Relaxed structures from a DFT study of these cases:
- Pt in place of one Al atom in the top plane of the Al-terminated θ-CuAl2(001) surface
- Pt in place of one Al atom 2.3 Å below the Al-terminated θ-CuAl2(001) surface
- Pt in place of one Al atom 4.7 Å below the Al-terminated θ-CuAl2(001) surface

They can include metastable forms, forms that only their symmetry keeps from distorting, and reference structures, such as a clean host or a free molecule. Many lattices were held, and may come from another functional. Learned potentials proposed many of the starting structures, and made any amorphous part.

A slab (47 Al, 20 Cu and 1 Pt atoms), relaxed in rev-vdW-DF2 with the first 24 atoms held:
68
Lattice="8.5418 0 0 0 8.5418 0 0 0 25.7" pbc="T T F"
Al 2.135 0.783 5.5
Al 5.054 2.135 5.5
Al 7.758 2.135 5.5
Al 2.135 3.488 5.5
Al 6.406 5.054 5.5
Al 0.783 6.406 5.5
Al 3.488 6.406 5.5
Al 6.406 7.758 5.5
Cu 0 0 6.717
Cu 4.271 0 6.717
Cu 0 4.271 6.717
Cu 4.271 4.271 6.717
Al 6.406 0.783 7.934
Al 0.783 2.135 7.934
Al 3.488 2.135 7.934
Al 6.406 3.488 7.934
Al 2.135 5.054 7.934
Al 5.054 6.406 7.934
Al 7.758 6.406 7.934
Al 2.135 7.758 7.934
Cu 0 0 9.15
Cu 4.271 0 9.15
Cu 0 4.271 9.15
Cu 4.271 4.271 9.15
Al 2.138 0.779 10.35
Al 7.766 2.136 10.346
Al 0.788 6.401 10.347
Al 6.404 7.754 10.339
Al 5.047 2.137 10.36
Al 2.139 3.492 10.365
Al 6.406 5.038 10.351
Al 3.507 6.402 10.368
Cu 0.001 8.526 11.544
Cu 4.279 0 11.566
Cu 0.004 4.273 11.564
Cu 4.278 4.267 11.58
Al 6.412 0.811 12.73
Al 0.793 2.131 12.732
Al 2.163 7.733 12.743
Al 3.515 2.134 12.783
Al 6.41 3.485 12.781
Al 2.16 5.042 12.779
Al 5.016 6.391 12.827
Al 7.738 6.387 12.768
Cu 0.05 8.518 13.933
Cu 4.288 4.246 14.041
Cu 0.026 4.258 13.988
Cu 4.277 8.537 14.002
Al 6.443 7.791 14.99
Al 2.163 0.787 15.128
Al 7.774 2.086 15.121
Al 2.168 3.479 15.15
Al 0.918 6.368 15.098
Al 5.056 2.113 15.21
Al 6.438 4.957 15.163
Al 3.717 6.384 15.388
Cu 0.058 8.493 16.364
Cu 4.223 0.086 16.529
Cu 0.022 4.191 16.465
Cu 4.349 4.219 16.622
Pt 5.831 6.543 17.022
Al 3.258 2.159 17.493
Al 6.449 3.167 17.486
Al 2.153 5.042 17.489
Al 2.142 7.712 17.464
Al 6.47 0.436 17.632
Al 0.593 2.039 17.582
Al 8.2 6.358 17.684

A slab (47 Al, 20 Cu and 1 Pt atoms), relaxed in rev-vdW-DF2 with the first 24 atoms held:
68
Lattice="8.5418 0 0 0 8.5418 0 0 0 25.7" pbc="T T F"
Al 2.135 0.783 5.5
Al 5.054 2.135 5.5
Al 7.758 2.135 5.5
Al 2.135 3.488 5.5
Al 6.406 5.054 5.5
Al 0.783 6.406 5.5
Al 3.488 6.406 5.5
Al 6.406 7.758 5.5
Cu 0 0 6.717
Cu 4.271 0 6.717
Cu 0 4.271 6.717
Cu 4.271 4.271 6.717
Al 6.406 0.783 7.934
Al 0.783 2.135 7.934
Al 3.488 2.135 7.934
Al 6.406 3.488 7.934
Al 2.135 5.054 7.934
Al 5.054 6.406 7.934
Al 7.758 6.406 7.934
Al 2.135 7.758 7.934
Cu 0 0 9.15
Cu 4.271 0 9.15
Cu 0 4.271 9.15
Cu 4.271 4.271 9.15
Al 3.489 6.406 10.348
Al 6.404 7.761 10.341
Al 2.123 0.775 10.352
Al 5.039 2.144 10.352
Al 7.767 2.136 10.367
Al 2.137 3.499 10.369
Al 6.409 5.058 10.354
Al 0.778 6.407 10.354
Cu 4.258 0.008 11.55
Cu 0.011 4.277 11.573
Cu 4.269 4.29 11.575
Cu 8.534 8.538 11.571
Al 6.409 0.788 12.75
Al 6.411 3.488 12.75
Al 0.774 2.14 12.776
Al 3.473 2.164 12.756
Al 2.126 5.067 12.814
Al 5.04 6.414 12.794
Al 7.767 6.402 12.8
Al 2.112 7.749 12.78
Cu 4.244 0.015 13.934
Cu 0.005 4.277 14.034
Cu 4.244 4.286 14.02
Cu 8.518 8.524 14.02
Al 6.417 5.048 15.032
Al 2.039 0.858 15.11
Al 7.807 2.123 15.146
Al 5.108 2.19 15.104
Al 6.354 7.802 15.122
Al 2.109 3.599 15.234
Al 0.783 6.403 15.268
Al 3.576 6.437 15.257
Cu 4.149 0.253 16.303
Cu 4.456 4.27 16.555
Cu 8.387 8.432 16.585
Cu 8.487 4.362 16.657
Al 6.82 6.18 17.433
Al 0.767 2.091 17.51
Al 3.409 2.262 17.465
Al 6.462 2.959 17.455
Al 2.249 5.16 17.563
Al 2.112 7.957 17.552
Pt 4.305 6.663 17.699
Al 6.11 0.248 17.775

A slab (47 Al, 20 Cu and 1 Pt atoms), relaxed in rev-vdW-DF2 with the first 24 atoms held:
68
Lattice="8.5418 0 0 0 8.5418 0 0 0 25.7" pbc="T T F"
Al 2.135 0.783 5.5
Al 5.054 2.135 5.5
Al 7.758 2.135 5.5
Al 2.135 3.488 5.5
Al 6.406 5.054 5.5
Al 0.783 6.406 5.5
Al 3.488 6.406 5.5
Al 6.406 7.758 5.5
Cu 0 0 6.717
Cu 4.271 0 6.717
Cu 0 4.271 6.717
Cu 4.271 4.271 6.717
Al 6.406 0.783 7.934
Al 0.783 2.135 7.934
Al 3.488 2.135 7.934
Al 6.406 3.488 7.934
Al 2.135 5.054 7.934
Al 5.054 6.406 7.934
Al 7.758 6.406 7.934
Al 2.135 7.758 7.934
Cu 0 0 9.15
Cu 4.271 0 9.15
Cu 0 4.271 9.15
Cu 4.271 4.271 9.15
Al 7.768 2.136 10.346
Al 2.146 0.778 10.362
Al 5.05 2.135 10.367
Al 2.145 3.494 10.362
Al 6.414 5.055 10.356
Al 0.757 6.407 10.367
Al 3.475 6.406 10.371
Al 6.414 7.762 10.359
Cu 0.01 0.005 11.546
Cu 0.01 4.269 11.546
Cu 4.283 4.292 11.562
Cu 4.283 8.521 11.563
Al 6.428 0.779 12.739
Al 0.846 2.136 12.721
Al 6.428 3.494 12.734
Al 3.542 2.134 12.764
Al 2.142 5.039 12.793
Al 5.135 6.407 12.771
Al 2.143 7.777 12.79
Al 7.881 6.408 12.865
Cu 4.333 0.003 13.983
Cu 0.017 0.109 13.952
Cu 0.02 4.167 13.951
Cu 4.331 4.269 13.979
Pt 1.11 6.413 14.879
Al 6.482 5.053 15.116
Al 6.482 7.764 15.125
Al 2.21 0.745 15.161
Al 5.076 2.139 15.154
Al 7.765 2.139 15.15
Al 2.21 3.515 15.157
Al 3.588 6.408 15.195
Cu 0.056 0.087 16.407
Cu 0.065 4.185 16.401
Cu 4.327 4.31 16.487
Cu 4.33 8.503 16.494
Al 8.053 6.404 17.18
Al 6.455 0.836 17.427
Al 0.985 2.134 17.403
Al 6.457 3.48 17.434
Al 2.127 5.108 17.402
Al 5.388 6.405 17.398
Al 2.124 7.705 17.406
Al 3.591 2.138 17.499

A slab (47 Al, 20 Cu and 1 Pt atoms), relaxed in rev-vdW-DF2 with the first 24 atoms held:
68
Lattice="8.5418 0 0 0 8.5418 0 0 0 25.7" pbc="T T F"
Al 2.135 0.783 5.5
Al 5.054 2.135 5.5
Al 7.758 2.135 5.5
Al 2.135 3.488 5.5
Al 6.406 5.054 5.5
Al 0.783 6.406 5.5
Al 3.488 6.406 5.5
Al 6.406 7.758 5.5
Cu 0 0 6.717
Cu 4.271 0 6.717
Cu 0 4.271 6.717
Cu 4.271 4.271 6.717
Al 6.406 0.783 7.934
Al 0.783 2.135 7.934
Al 3.488 2.135 7.934
Al 6.406 3.488 7.934
Al 2.135 5.054 7.934
Al 5.054 6.406 7.934
Al 7.758 6.406 7.934
Al 2.135 7.758 7.934
Cu 0 0 9.15
Cu 4.271 0 9.15
Cu 0 4.271 9.15
Cu 4.271 4.271 9.15
Al 7.719 2.136 10.33
Al 2.129 0.777 10.35
Al 5.031 2.136 10.353
Al 2.13 3.494 10.351
Al 6.425 5.059 10.381
Al 3.416 6.407 10.352
Al 6.425 7.753 10.381
Al 0.662 6.406 10.498
Cu -0.001 0.079 11.543
Cu 0 4.192 11.544
Cu 4.254 4.276 11.544
Cu 4.255 8.537 11.544
Al 6.401 0.744 12.739
Al 0.806 2.135 12.73
Al 3.504 2.136 12.734
Al 6.4 3.534 12.741
Al 2.108 5.042 12.729
Al 5.019 6.406 12.732
Al 2.109 7.772 12.728
Pt 7.523 6.404 12.757
Cu 0.012 0.076 13.956
Cu 0.012 4.194 13.958
Cu 4.258 4.275 13.966
Cu 4.258 8.538 13.965
Al 0.69 6.405 14.974
Al 2.134 0.788 15.13
Al 5.036 2.134 15.13
Al 7.711 2.133 15.126
Al 2.134 3.481 15.128
Al 6.433 5.074 15.084
Al 3.421 6.405 15.11
Al 6.433 7.735 15.076
Cu 8.53 0.012 16.419
Cu 4.26 4.293 16.432
Cu 8.526 4.255 16.422
Cu 4.255 8.517 16.43
Al 6.388 0.804 17.406
Al 0.817 2.134 17.408
Al 3.45 2.135 17.419
Al 6.386 3.438 17.403
Al 2.104 5.095 17.399
Al 5.164 6.407 17.377
Al 7.791 6.407 17.398
Al 2.104 7.705 17.395
